Relaxed structures from a DFT study of As on Al's site in Al2O3 (R-3c)

They can include metastable forms and reference structures, such as a clean host or a free molecule. Learned potentials proposed many of the starting structures, and made any amorphous part.

A periodic cell (75 Al, 1 As and 114 O atoms, charge -1, net moment 1 μB), relaxed in r2SCAN:
190
Lattice="4.7594 10.9914 -4.332 7.1392 -9.6175 -4.332 -11.8986 -1.3739 -4.332" pbc="T T T"
O -0.748 -1.502 -11.928
O 1.674 0.104 -11.928
O -0.928 1.398 -11.928
Al -0.001 0 -11.109
Al 0.009 -2.751 -10.577
Al -2.388 1.367 -10.577
Al 2.377 1.383 -10.577
O -1.647 -2.857 -9.751
O 0.73 -1.26 -9.759
O -1.457 -0.004 -9.759
O 3.297 0.002 -9.751
O 0.725 1.263 -9.759
O -1.652 2.854 -9.751
O -1.651 -5.379 -9.746
O -3.836 -4.1 -9.744
O 0.92 -4.128 -9.737
O 3.109 -2.864 -9.742
O -4.036 -1.262 -9.742
O 5.467 -1.272 -9.744
O -4.036 1.266 -9.737
O 5.482 1.26 -9.746
O 3.114 2.861 -9.737
O -3.834 4.118 -9.746
O 0.924 4.125 -9.742
O -1.634 5.371 -9.744
Al -4.764 -5.458 -8.908
Al -0.001 -5.493 -8.903
Al -2.381 -1.373 -8.904
Al 2.378 -1.376 -8.904
Al 7.107 -1.396 -8.908
Al -4.757 2.747 -8.903
Al 0.001 2.748 -8.904
Al 4.757 2.746 -8.903
Al -2.346 6.854 -8.908
Al -4.731 -8.182 -8.423
Al -2.375 -4.115 -8.418
Al 2.377 -4.122 -8.416
Al -4.759 0.001 -8.416
Al -0.001 0 -8.434
Al 4.75 0.001 -8.418
Al 9.45 -0.006 -8.423
Al -2.377 4.114 -8.418
Al 2.38 4.12 -8.416
Al -4.721 8.187 -8.423
O -0.905 -9.607 -7.577
O -0.724 -6.752 -7.577
O -5.489 -6.742 -7.575
O -3.296 -5.482 -7.57
O 1.458 -5.495 -7.577
O -5.487 -4.226 -7.582
O -0.724 -4.233 -7.589
O 4.026 -4.229 -7.58
O -3.11 -2.632 -7.589
O 1.647 -2.637 -7.588
O 6.402 -2.639 -7.582
O -5.676 -1.373 -7.58
O -0.923 -1.373 -7.597
O 3.833 -1.377 -7.589
O 8.582 -1.382 -7.575
O -3.109 -0.109 -7.588
O 1.649 -0.113 -7.597
O 6.395 -0.113 -7.57
O -5.489 1.484 -7.577
O -0.728 1.485 -7.597
O 4.026 1.49 -7.589
O -3.305 2.742 -7.589
O 1.459 2.746 -7.588
O 6.208 2.749 -7.577
O -5.486 4.002 -7.577
O -0.725 4.008 -7.589
O 4.029 4.011 -7.577
O 8.771 4.02 -7.577
O -7.868 5.586 -7.577
O -3.101 5.595 -7.57
O 1.648 5.601 -7.58
O -0.917 6.864 -7.582
O -3.095 8.124 -7.575
O -3.089 -8.335 -7.541
O 8.761 1.492 -7.541
O -5.674 6.842 -7.541
Al -7.138 -6.867 -6.734
Al -2.37 -6.856 -6.725
Al 2.378 -6.867 -6.737
Al -4.752 -2.742 -6.739
Al -0.001 -2.738 -6.739
Al 4.749 -2.744 -6.739
Al 9.515 -2.748 -6.734
Al -7.137 1.374 -6.737
Al -2.371 1.369 -6.739
Al 2.37 1.368 -6.739
Al 7.122 1.376 -6.725
Al -4.753 5.48 -6.725
Al 0.001 5.485 -6.739
Al 4.757 5.493 -6.737
Al -2.379 9.615 -6.734
Al 2.38 -9.629 -6.253
Al -4.752 -5.496 -6.257
Al 0 -5.49 -6.257
Al 4.764 -5.496 -6.262
Al -7.143 -1.379 -6.262
Al 7.134 -1.367 -6.257
Al -4.755 2.744 -6.257
Al 4.753 2.745 -6.257
Al -9.53 2.753 -6.253
Al -2.385 6.862 -6.257
Al 2.376 6.874 -6.262
Al 7.148 6.876 -6.253
Al -2.363 -1.365 -6.246
Al 2.362 -1.364 -6.246
Al -0.001 2.728 -6.246
O -1.472 -2.786 -5.464
O 3.148 0.119 -5.464
O -1.678 2.667 -5.464
O 3.066 -8.114 -5.406
O 0.907 -6.862 -5.41
O 5.686 -6.875 -5.416
O -1.651 -5.61 -5.414
O 3.108 -5.604 -5.415
O 7.86 -5.516 -5.42
O -8.708 -4.049 -5.42
O -4.034 -4.013 -5.416
O 0.731 -4.02 -5.42
O 5.481 -4.003 -5.414
O -6.208 -2.746 -5.414
O 3.299 -2.742 -5.417
O -8.798 -1.487 -5.416
O -4.026 -1.487 -5.417
O 0.719 -1.496 -5.428
O 5.491 -1.487 -5.416
O -6.408 0.109 -5.415
O -1.655 0.124 -5.428
O -8.561 1.401 -5.406
O -3.848 1.376 -5.42
O 0.934 1.371 -5.428
O 5.683 1.376 -5.414
O -6.397 2.645 -5.41
O 3.115 2.644 -5.42
O -4.034 4.234 -5.414
O 0.724 4.229 -5.417
O 5.488 4.216 -5.41
O -1.459 5.499 -5.416
O 3.297 5.494 -5.415
O 0.725 6.748 -5.414
O 5.492 6.712 -5.406
O 3.11 8.362 -5.416
O 0.846 9.565 -5.42
Al -2.382 -4.123 -4.579
Al 2.379 -4.119 -4.574
Al -4.757 -0.002 -4.574
Al 4.76 -0.001 -4.579
Al -2.38 4.123 -4.579
Al 2.376 4.12 -4.574
Al 4.696 -8.195 -4.545
Al -9.446 0.029 -4.545
Al 4.747 8.165 -4.545
Al -0.001 0 -4.411
Al 2.352 -6.86 -4.09
Al -0.007 -2.754 -4.111
Al -4.761 -2.747 -4.091
Al 4.758 -2.749 -4.091
Al -7.117 1.392 -4.09
Al -2.383 1.382 -4.111
Al 2.387 1.372 -4.111
Al 0.001 5.495 -4.091
Al 4.763 5.467 -4.09
O -0.818 -1.344 -3.367
O 1.572 -0.036 -3.367
O -0.756 1.38 -3.367
O -0.925 -4.136 -3.254
O 3.845 -4.131 -3.256
O -3.123 -2.874 -3.252
O 1.662 -2.884 -3.266
O -5.501 -1.266 -3.256
O 4.049 -1.267 -3.252
O -3.33 0.002 -3.266
O 4.043 1.267 -3.254
O -3.12 2.868 -3.254
O 1.666 2.881 -3.266
O -0.929 4.141 -3.252
O 1.654 5.396 -3.256
O 1.647 -5.389 -3.244
O -5.492 1.267 -3.244
O 3.842 4.122 -3.244
Al -2.37 -1.369 -2.459
Al 2.37 -1.367 -2.459
Al -0.002 2.736 -2.459
As -0.001 0 -1.304
O 1.076 -1.646 -1.068
O -1.964 -0.11 -1.068
O 0.886 1.755 -1.068

The perfect supercell (152 Al and 228 O atoms), relaxed in r2SCAN:
380
Lattice="4.7594 8.2436 12.996 -4.7594 8.2436 -12.996 -11.8986 6.8697 8.664" pbc="T T T"
Al -4.76 8.244 -11.072
Al -7.139 9.618 -10.588
O -4.031 6.981 -9.747
O -4.031 9.507 -9.747
Al -9.519 10.992 -8.906
Al -4.76 8.244 -8.422
O -3.109 5.607 -7.581
O -3.109 8.133 -7.581
O -5.489 9.729 -7.581
O -8.061 10.992 -7.581
O -3.302 10.992 -7.581
O -10.248 12.254 -7.581
Al -7.139 9.618 -6.74
Al -2.38 6.87 -6.256
Al -9.519 10.992 -6.256
Al -4.76 10.992 -6.256
O -4.031 6.759 -5.415
O -6.41 8.355 -5.415
O -8.597 9.618 -5.415
O -3.838 9.618 -5.415
O -6.41 10.88 -5.415
O -8.79 12.477 -5.415
O -4.031 12.477 -5.415
O -10.977 13.74 -5.415
Al -2.38 4.122 -4.574
Al -4.76 8.244 -4.574
Al -11.899 12.366 -4.574
Al -7.139 12.366 -4.574
Al -2.38 12.366 -4.574
Al -4.76 5.496 -4.09
Al -7.139 9.618 -4.09
Al -2.38 9.618 -4.09
Al -14.279 13.74 -4.09
Al -9.519 13.74 -4.09
Al -4.76 13.74 -4.09
O -3.109 5.385 -3.249
O -5.489 6.981 -3.249
O -8.061 8.244 -3.249
O -3.302 8.244 -3.249
O -10.248 9.507 -3.249
O -5.489 9.507 -3.249
O -7.868 11.103 -3.249
O -3.109 11.103 -3.249
O -10.441 12.366 -3.249
O -5.681 12.366 -3.249
O -12.628 13.628 -3.249
O -7.868 13.628 -3.249
O -3.109 13.628 -3.249
O -15.008 15.225 -3.249
O -10.248 15.225 -3.249
Al -7.139 6.87 -2.408
Al -2.38 6.87 -2.408
Al -9.519 10.992 -2.408
Al -4.76 10.992 -2.408
Al -11.899 15.113 -2.408
Al -7.139 15.113 -2.408
Al -2.38 4.122 -1.924
Al -4.76 8.244 -1.924
Al -11.899 12.366 -1.924
Al -7.139 12.366 -1.924
Al -2.38 12.366 -1.924
Al -14.279 16.487 -1.924
O -1.458 2.748 -1.083
O -4.031 4.011 -1.083
O -1.651 5.607 -1.083
O -3.838 6.87 -1.083
O -6.41 8.133 -1.083
O -1.651 8.133 -1.083
O -8.79 9.729 -1.083
O -4.031 9.729 -1.083
O -10.977 10.992 -1.083
O -6.218 10.992 -1.083
O -1.458 10.992 -1.083
O -13.55 12.254 -1.083
O -8.79 12.254 -1.083
O -4.031 12.254 -1.083
O -11.17 13.851 -1.083
O -6.41 13.851 -1.083
O -1.651 13.851 -1.083
O -13.357 15.113 -1.083
O -8.597 15.113 -1.083
O -3.838 15.113 -1.083
O -11.17 16.376 -1.083
Al -4.76 5.496 -0.242
Al -7.139 9.618 -0.242
Al -2.38 9.618 -0.242
Al -14.279 13.74 -0.242
Al -9.519 13.74 -0.242
Al -4.76 13.74 -0.242
Al 0 2.748 0.242
Al -7.139 6.87 0.242
Al -2.38 6.87 0.242
Al -9.519 10.992 0.242
Al -4.76 10.992 0.242
Al 0 10.992 0.242
Al -11.899 15.113 0.242
Al -7.139 15.113 0.242
Al -2.38 15.113 0.242
O -0.922 1.374 1.083
O -3.109 2.637 1.083
O -5.489 4.233 1.083
O -0.729 4.233 1.083
O -3.302 5.496 1.083
O -5.489 6.759 1.083
O -0.729 6.759 1.083
O -7.868 8.355 1.083
O -3.109 8.355 1.083
O -10.441 9.618 1.083
O -5.681 9.618 1.083
O -0.922 9.618 1.083
O -12.628 10.881 1.083
O -7.868 10.88 1.083
O -3.109 10.88 1.083
O -10.248 12.477 1.083
O -5.489 12.477 1.083
O -0.729 12.477 1.083
O -12.82 13.74 1.083
O -8.061 13.74 1.083
O -3.302 13.74 1.083
O -10.248 15.002 1.083
O -5.489 15.002 1.083
O -0.729 15.002 1.083
O -12.628 16.599 1.083
O -7.868 16.599 1.083
O -3.109 16.599 1.083
O -10.441 17.861 1.083
Al -2.38 4.122 1.924
Al -9.519 8.244 1.924
Al -4.76 8.244 1.924
Al 0 8.244 1.924
Al -11.899 12.366 1.924
Al -7.139 12.366 1.924
Al -2.38 12.366 1.924
Al -14.279 16.487 1.924
Al -9.519 16.487 1.924
Al -4.76 16.487 1.924
Al -4.76 5.496 2.408
Al 0 5.496 2.408
Al -11.899 9.618 2.408
Al -7.139 9.618 2.408
Al -2.38 9.618 2.408
Al -9.519 13.74 2.408
Al -4.76 13.74 2.408
Al 0 13.74 2.408
Al -11.899 17.861 2.408
Al -7.139 17.861 2.408
O -1.651 2.859 3.249
O -3.838 4.122 3.249
O 0.921 4.122 3.249
O -6.41 5.385 3.249
O -1.651 5.385 3.249
O -8.79 6.981 3.249
O -4.031 6.981 3.249
O 0.729 6.981 3.249
O -10.977 8.244 3.249
O -6.218 8.244 3.249
O -1.458 8.244 3.249
O -8.79 9.507 3.249
O -4.031 9.507 3.249
O 0.729 9.507 3.249
O -11.17 11.103 3.249
O -6.41 11.103 3.249
O -1.651 11.103 3.249
O -13.357 12.366 3.249
O -8.597 12.366 3.249
O -3.838 12.366 3.249
O 0.921 12.366 3.249
O -11.17 13.628 3.249
O -6.41 13.628 3.249
O -1.651 13.628 3.249
O -13.549 15.225 3.249
O -8.79 15.225 3.249
O -4.031 15.225 3.249
O -10.977 16.487 3.249
O -6.218 16.487 3.249
O -1.458 16.487 3.249
O -13.549 17.75 3.249
O -8.79 17.75 3.249
O -4.031 17.75 3.249
O -11.17 19.346 3.249
Al 0 2.748 4.09
Al -7.139 6.87 4.09
Al -2.38 6.87 4.09
Al -9.519 10.992 4.09
Al -4.76 10.992 4.09
Al 0 10.992 4.09
Al -11.899 15.113 4.09
Al -7.139 15.113 4.09
Al -2.38 15.113 4.09
Al -9.519 19.235 4.09
Al -2.38 4.122 4.574
Al -9.519 8.244 4.574
Al -4.76 8.244 4.574
Al 0 8.244 4.574
Al -11.899 12.366 4.574
Al -7.139 12.366 4.574
Al -2.38 12.366 4.574
Al -9.519 16.487 4.574
Al -4.76 16.487 4.574
Al -11.899 20.609 4.574
O -0.729 4.011 5.415
O -7.868 5.607 5.415
O -3.109 5.607 5.415
O 1.65 5.607 5.415
O -10.441 6.87 5.415
O -5.681 6.87 5.415
O -0.922 6.87 5.415
O -7.868 8.133 5.415
O -3.109 8.133 5.415
O 1.65 8.133 5.415
O -10.248 9.729 5.415
O -5.489 9.729 5.415
O -0.729 9.729 5.415
O -12.82 10.992 5.415
O -8.061 10.992 5.415
O -3.302 10.992 5.415
O 1.458 10.992 5.415
O -10.248 12.254 5.415
O -5.489 12.254 5.415
O -0.729 12.254 5.415
O -12.628 13.851 5.415
O -7.868 13.851 5.415
O -3.109 13.851 5.415
O -10.441 15.113 5.415
O -5.681 15.113 5.415
O -0.922 15.113 5.415
O -12.628 16.376 5.415
O -7.868 16.376 5.415
O -3.109 16.376 5.415
O -10.248 17.973 5.415
O -5.489 17.973 5.415
O -12.82 19.235 5.415
O -8.061 19.235 5.415
O -10.248 20.498 5.415
Al -4.76 5.496 6.256
Al 0 5.496 6.256
Al -11.899 9.618 6.256
Al -7.139 9.618 6.256
Al -2.38 9.618 6.256
Al -9.519 13.74 6.256
Al -4.76 13.74 6.256
Al 0 13.74 6.256
Al -11.899 17.861 6.256
Al -7.139 17.861 6.256
Al -7.139 6.87 6.74
Al -2.38 6.87 6.74
Al 2.379 6.87 6.74
Al -9.519 10.992 6.74
Al -4.76 10.992 6.74
Al 0 10.992 6.74
Al -11.899 15.113 6.74
Al -7.139 15.113 6.74
Al -2.38 15.113 6.74
Al -9.519 19.235 6.74
O -1.458 5.496 7.581
O -8.79 6.759 7.581
O -4.031 6.759 7.581
O 0.729 6.759 7.581
O -11.17 8.355 7.581
O -6.41 8.355 7.581
O -1.651 8.355 7.581
O -8.597 9.618 7.581
O -3.838 9.618 7.581
O 0.921 9.618 7.581
O -11.17 10.88 7.581
O -6.41 10.881 7.581
O -1.651 10.88 7.581
O -8.79 12.477 7.581
O -4.031 12.477 7.581
O 0.729 12.477 7.581
O -10.977 13.74 7.581
O -6.218 13.74 7.581
O -1.458 13.74 7.581
O -8.79 15.002 7.581
O -4.031 15.002 7.581
O -11.17 16.599 7.581
O -6.41 16.599 7.581
O -8.597 17.861 7.581
O -11.17 19.124 7.581
O -6.41 19.124 7.581
O -8.79 20.72 7.581
O -10.977 21.983 7.581
Al -9.519 8.244 8.422
Al -4.76 8.244 8.422
Al 0 8.244 8.422
Al -11.899 12.366 8.422
Al -7.139 12.366 8.422
Al -2.38 12.366 8.422
Al -9.519 16.487 8.422
Al -4.76 16.487 8.422
Al -11.899 20.609 8.422
Al -7.139 9.618 8.906
Al -2.38 9.618 8.906
Al 2.379 9.618 8.906
Al -9.519 13.74 8.906
Al -4.76 13.74 8.906
Al -7.139 17.861 8.906
O -0.729 6.981 9.747
O -8.061 8.244 9.747
O -3.302 8.244 9.747
O 1.458 8.244 9.747
O -10.248 9.507 9.747
O -5.489 9.507 9.747
O -0.729 9.507 9.747
O -7.868 11.103 9.747
O -3.109 11.103 9.747
O 1.65 11.103 9.747
O -10.441 12.366 9.747
O -5.681 12.366 9.747
O -0.922 12.366 9.747
O -7.868 13.628 9.747
O -3.109 13.628 9.747
O -10.248 15.225 9.747
O -5.489 15.225 9.747
O -8.061 16.487 9.747
O -10.248 17.75 9.747
O -7.868 19.346 9.747
O -10.441 20.609 9.747
Al 2.379 6.87 10.588
Al -9.519 10.992 10.588
Al -4.76 10.992 10.588
Al 0 10.992 10.588
Al -7.139 15.113 10.588
Al -9.519 19.235 10.588
Al -4.76 8.244 11.072
Al 0 8.244 11.072
Al -7.139 12.366 11.072
Al -2.38 12.366 11.072
Al -9.519 16.487 11.072
Al -4.76 16.487 11.072
O -1.651 8.133 11.913
O 3.109 8.133 11.913
O -8.79 9.729 11.913
O -4.031 9.729 11.913
O 0.729 9.729 11.913
O -6.218 10.992 11.913
O -1.458 10.992 11.913
O -8.79 12.254 11.913
O -4.031 12.254 11.913
O -6.41 13.851 11.913
O -1.651 13.851 11.913
O -8.597 15.113 11.913
O -3.838 15.113 11.913
O -6.41 16.376 11.913
O -8.79 17.973 11.913
Al -7.139 9.618 12.754
Al -2.38 9.618 12.754
Al 2.379 9.618 12.754
Al -9.519 13.74 12.754
Al -4.76 13.74 12.754
Al -7.139 17.861 12.754
Al -9.519 10.992 13.238
Al -4.76 10.992 13.238
Al 0 10.992 13.238
Al -7.139 15.113 13.238
Al -9.519 19.235 13.238
O -0.922 9.618 14.079
O -7.868 10.881 14.079
O -3.109 10.88 14.079
O -5.489 12.477 14.079
O -8.061 13.74 14.079
O -3.302 13.74 14.079
O -5.489 15.002 14.079
O -7.868 16.599 14.079
Al -7.139 12.366 14.92
Al -2.38 12.366 14.92
Al -9.519 16.487 14.92
Al -4.76 13.74 15.404
O -1.651 11.103 16.245
O -8.597 12.366 16.245
O -3.838 12.366 16.245
O -6.41 13.628 16.245
O -8.79 15.225 16.245
O -8.79 17.75 16.245
Al -7.139 15.113 17.086
Al -2.38 12.366 17.57
O -7.868 13.851 18.411
O -7.868 16.376 18.411
Al -4.76 13.74 19.252
Al -7.139 15.113 19.736

A periodic cell (151 Al, 1 As and 228 O atoms, charge +2), relaxed in r2SCAN:
380
Lattice="4.7594 8.2436 12.996 -4.7594 8.2436 -12.996 -11.8986 6.8697 8.664" pbc="T T T"
Al -4.762 8.241 -11.066
Al -7.142 9.614 -10.58
O -4.03 6.98 -9.751
O -4.031 9.506 -9.751
Al -9.515 10.988 -8.905
Al -4.761 8.243 -8.419
O -3.107 5.608 -7.58
O -3.109 8.132 -7.583
O -5.489 9.729 -7.582
O -8.063 10.992 -7.581
O -3.303 10.991 -7.583
O -10.25 12.261 -7.58
Al -7.138 9.617 -6.74
Al -2.384 6.873 -6.256
Al -9.516 10.987 -6.254
Al -4.76 10.99 -6.256
O -4.029 6.757 -5.413
O -6.409 8.355 -5.413
O -8.596 9.617 -5.413
O -3.836 9.618 -5.415
O -6.409 10.879 -5.415
O -8.788 12.476 -5.414
O -4.031 12.478 -5.416
O -10.971 13.722 -5.407
Al -2.387 4.122 -4.574
Al -4.758 8.244 -4.576
Al -11.893 12.349 -4.56
Al -7.136 12.363 -4.575
Al -2.384 12.363 -4.575
Al -4.76 5.497 -4.091
Al -7.136 9.618 -4.092
Al -2.38 9.617 -4.091
Al -14.275 13.737 -4.071
Al -9.512 13.736 -4.083
Al -4.761 13.739 -4.092
O -12.625 13.63 -3.251
O -3.105 13.629 -3.252
O -15.008 15.226 -3.257
O -10.253 15.227 -3.259
O -3.103 5.381 -3.25
O -5.486 6.98 -3.247
O -8.06 8.245 -3.245
O -3.3 8.244 -3.249
O -10.247 9.506 -3.245
O -5.488 9.506 -3.246
O -7.867 11.102 -3.246
O -3.107 11.104 -3.249
O -10.439 12.365 -3.244
O -5.68 12.366 -3.248
O -7.867 13.629 -3.248
Al -7.135 6.871 -2.416
Al -2.381 6.873 -2.408
Al -9.515 10.991 -2.414
Al -4.757 10.992 -2.411
Al -11.897 15.115 -2.404
Al -7.138 15.115 -2.409
Al -2.391 4.128 -1.922
Al -4.755 8.244 -1.927
Al -11.898 12.367 -1.918
Al -7.136 12.369 -1.927
Al -2.38 12.362 -1.923
Al -14.28 16.487 -1.916
O -1.46 2.742 -1.083
O -4.032 4.009 -1.082
O -1.647 5.602 -1.086
O -3.835 6.868 -1.083
O -6.409 8.13 -1.081
O -1.649 8.13 -1.082
O -8.79 9.726 -1.074
O -4.03 9.729 -1.08
O -10.975 10.992 -1.08
O -6.218 10.994 -1.079
O -1.456 10.992 -1.082
O -13.549 12.254 -1.083
O -8.787 12.253 -1.078
O -4.03 12.255 -1.083
O -11.168 13.853 -1.084
O -6.411 13.852 -1.083
O -1.648 13.857 -1.09
O -13.356 15.113 -1.087
O -8.599 15.115 -1.086
O -3.84 15.112 -1.083
O -11.17 16.378 -1.087
Al -7.131 9.62 -0.262
Al -4.755 5.494 -0.246
Al -2.377 9.617 -0.242
Al -14.281 13.742 -0.242
Al -9.517 13.747 -0.247
Al -4.763 13.739 -0.242
Al -7.126 6.86 0.229
Al -2.376 6.869 0.24
Al -9.516 11.009 0.23
Al -4.752 10.994 0.238
Al -0.001 10.991 0.244
Al -11.9 15.118 0.242
Al -7.138 15.117 0.24
Al -0.005 2.743 0.26
Al -2.388 15.11 0.251
O -0.922 1.37 1.08
O -3.11 2.636 1.082
O -5.49 4.234 1.082
O -0.726 4.231 1.075
O -3.299 5.494 1.082
O -5.487 6.758 1.085
O -0.726 6.756 1.08
O -7.86 8.352 1.087
O -3.104 8.352 1.084
O -10.441 9.627 1.088
O -5.678 9.612 1.084
O -0.922 9.617 1.083
O -12.624 10.886 1.083
O -7.878 10.865 1.109
O -3.108 10.878 1.086
O -10.248 12.479 1.085
O -5.491 12.472 1.085
O -0.729 12.479 1.082
O -12.82 13.744 1.082
O -8.062 13.741 1.081
O -3.303 13.736 1.084
O -10.249 15.005 1.083
O -5.49 15 1.085
O -0.726 15.004 1.073
O -12.628 16.6 1.081
O -7.87 16.602 1.081
O -3.112 16.598 1.087
O -10.444 17.864 1.084
Al -9.518 8.244 1.791
Al -2.377 4.118 1.924
Al -4.742 8.235 1.919
Al -0.003 8.244 1.924
Al -11.899 12.385 1.919
Al -7.135 12.375 1.92
Al -2.38 12.364 1.925
Al -14.28 16.488 1.923
Al -9.519 16.494 1.923
Al -4.763 16.487 1.927
Al -4.746 5.488 2.398
Al -0.002 5.497 2.407
Al -7.091 9.62 2.384
Al -2.377 9.62 2.408
Al -11.924 9.658 2.384
Al -4.756 13.742 2.409
Al -0.004 13.739 2.41
Al -9.519 13.757 2.397
Al -11.9 17.858 2.408
Al -7.139 17.859 2.407
O -1.65 2.858 3.245
O -3.838 4.119 3.248
O 0.92 4.121 3.244
O -6.402 5.377 3.244
O -1.652 5.383 3.245
O 0.727 6.98 3.246
O -1.461 8.243 3.249
O -4.037 9.505 3.25
O 0.727 9.506 3.25
O -13.352 12.361 3.249
O -8.594 12.378 3.244
O -3.84 12.365 3.25
O 0.923 12.366 3.247
O -1.652 13.629 3.248
O -13.547 15.223 3.248
O -8.788 15.228 3.248
O -10.975 16.489 3.25
O -6.218 16.488 3.25
O -1.458 16.485 3.248
O -13.548 17.752 3.249
O -8.789 17.754 3.249
O -11.168 19.353 3.249
O -8.785 7.019 3.273
O -4.039 6.98 3.255
O -10.947 8.221 3.273
O -6.23 8.241 3.255
O -8.825 9.492 3.273
O -11.16 11.094 3.254
O -6.419 11.097 3.257
O -1.653 11.103 3.25
O -11.165 13.622 3.255
O -6.41 13.626 3.251
O -4.032 15.225 3.251
O -4.032 17.749 3.25
Al -0.002 2.746 4.091
Al -7.066 6.832 4.089
Al -2.377 6.867 4.089
Al -4.755 10.998 4.091
Al -0.002 10.991 4.089
Al -9.522 11.075 4.089
Al -11.9 15.117 4.09
Al -7.138 15.12 4.09
Al -2.381 15.113 4.092
Al -9.516 19.23 4.092
As -9.519 8.244 4.512
Al -2.38 4.12 4.573
Al -0.004 8.245 4.572
Al -4.745 8.259 4.576
Al -11.919 12.371 4.576
Al -7.126 12.38 4.575
Al -2.378 12.367 4.575
Al -9.518 16.488 4.573
Al -4.758 16.487 4.576
Al -11.894 20.588 4.577
O -0.731 4.01 5.413
O -7.859 5.627 5.411
O -3.113 5.609 5.41
O 1.647 5.606 5.414
O -10.371 6.905 5.362
O -5.706 6.891 5.426
O -0.925 6.869 5.413
O -3.11 8.134 5.417
O 1.65 8.132 5.413
O -7.934 8.175 5.362
O -10.252 9.651 5.362
O -5.503 9.728 5.415
O -0.728 9.73 5.416
O -12.812 10.979 5.414
O -8.083 10.99 5.41
O -3.306 10.989 5.415
O 1.463 10.992 5.416
O -10.254 12.222 5.426
O -5.49 12.253 5.42
O -0.728 12.253 5.415
O -12.628 13.849 5.417
O -7.874 13.847 5.416
O -3.109 13.85 5.416
O -10.441 15.11 5.413
O -5.684 15.113 5.416
O -0.921 15.112 5.415
O -12.627 16.374 5.415
O -7.869 16.376 5.416
O -3.109 16.376 5.416
O -10.248 17.977 5.415
O -5.489 17.975 5.415
O -12.818 19.235 5.417
O -8.062 19.238 5.419
O -10.242 20.511 5.415
Al -4.746 5.488 6.261
Al -0.007 5.492 6.255
Al -11.945 9.606 6.286
Al -2.377 9.618 6.258
Al -7.126 9.664 6.286
Al -4.756 13.745 6.258
Al -0.001 13.74 6.256
Al -9.519 13.755 6.262
Al -11.901 17.858 6.258
Al -7.136 17.858 6.259
Al -2.378 6.871 6.74
Al 2.364 6.861 6.73
Al -4.747 11 6.744
Al -0.004 10.994 6.739
Al -11.901 15.115 6.741
Al -7.137 15.116 6.742
Al -2.377 15.114 6.741
Al -9.519 19.221 6.744
Al -7.117 6.829 6.788
Al -9.495 11.031 6.788
O -1.461 5.496 7.58
O -8.784 6.766 7.564
O -4.038 6.758 7.574
O 0.725 6.759 7.579
O -11.166 8.345 7.563
O -6.43 8.356 7.557
O -1.654 8.356 7.581
O -8.606 9.62 7.564
O -3.844 9.618 7.579
O 0.923 9.619 7.582
O -11.16 10.862 7.556
O -6.413 10.885 7.582
O -1.653 10.88 7.581
O -8.778 12.491 7.589
O -4.029 12.48 7.584
O 0.73 12.474 7.582
O -10.973 13.733 7.574
O -6.215 13.743 7.583
O -1.456 13.739 7.582
O -8.79 15.004 7.583
O -4.029 15.003 7.583
O -11.168 16.599 7.58
O -6.409 16.598 7.584
O -8.595 17.86 7.584
O -11.167 19.128 7.58
O -6.408 19.121 7.583
O -8.785 20.72 7.582
O -10.967 21.999 7.557
Al -9.519 8.243 8.433
Al -4.758 8.245 8.42
Al -0.006 8.241 8.421
Al -11.899 12.365 8.42
Al -7.128 12.379 8.436
Al -2.377 12.367 8.422
Al -9.52 16.489 8.423
Al -4.756 16.488 8.418
Al -11.9 20.607 8.422
Al -7.14 9.623 8.924
Al -2.38 9.619 8.907
Al 2.361 9.621 8.906
Al -9.519 13.746 8.914
Al -4.754 13.743 8.907
Al -7.138 17.856 8.908
O -0.728 6.982 9.746
O -8.062 8.244 9.738
O -3.304 8.244 9.744
O 1.464 8.241 9.747
O -10.247 9.505 9.738
O -5.491 9.506 9.74
O -0.727 9.505 9.746
O -7.872 11.104 9.745
O -3.11 11.104 9.748
O -10.44 12.36 9.737
O -5.681 12.368 9.749
O -0.921 12.366 9.749
O -10.249 15.225 9.749
O -10.247 17.751 9.747
O -7.867 19.345 9.749
O -10.441 20.611 9.74
O 1.653 11.102 9.751
O -7.868 13.63 9.752
O -3.108 13.629 9.751
O -5.487 15.225 9.751
O -8.061 16.487 9.751
Al 2.365 6.861 10.594
Al -9.522 10.993 10.592
Al -4.758 10.992 10.586
Al -0.005 10.99 10.59
Al -7.139 15.115 10.584
Al -9.521 19.235 10.587
Al -4.758 8.244 11.071
Al -0.004 8.243 11.073
Al -7.142 12.366 11.077
Al -2.378 12.364 11.07
Al -9.524 16.488 11.071
Al -4.758 16.487 11.063
O -1.653 8.133 11.912
O 3.09 8.135 11.921
O -8.791 9.729 11.908
O -4.033 9.731 11.911
O 0.725 9.728 11.914
O -6.218 10.993 11.913
O -1.46 10.992 11.914
O -8.793 12.255 11.912
O -4.029 12.256 11.917
O -1.653 13.85 11.919
O -6.412 13.853 11.916
O -8.598 15.117 11.919
O -3.839 15.117 11.923
O -6.407 16.377 11.922
O -8.791 17.97 11.917
Al -9.527 13.737 12.75
Al -4.76 13.734 12.735
Al -7.144 17.865 12.735
Al -7.141 9.618 12.754
Al -2.381 9.617 12.753
Al 2.362 9.619 12.77
Al -9.525 10.989 13.238
Al -4.761 10.986 13.235
Al -0.006 10.99 13.239
Al -7.156 15.107 13.227
Al -9.525 19.24 13.236
O -0.925 9.619 14.081
O -7.873 10.879 14.078
O -3.113 10.885 14.08
O -5.496 12.478 14.08
O -8.063 13.739 14.081
O -3.311 13.757 14.105
O -5.496 14.998 14.084
O -7.85 16.598 14.105
Al -7.157 12.356 14.915
Al -2.376 12.359 14.917
Al -9.529 16.486 14.916
Al -4.783 13.699 15.38
O -1.654 11.105 16.247
O -8.802 15.221 16.24
O -8.594 12.373 16.251
O -3.84 12.377 16.253
O -6.408 13.641 16.251
O -8.78 17.745 16.252
Al -7.21 15.069 17.085
Al -2.374 12.348 17.571
O -7.838 13.861 18.422
O -7.856 16.357 18.406
Al -4.727 13.705 19.283
Al -7.187 15.113 19.785
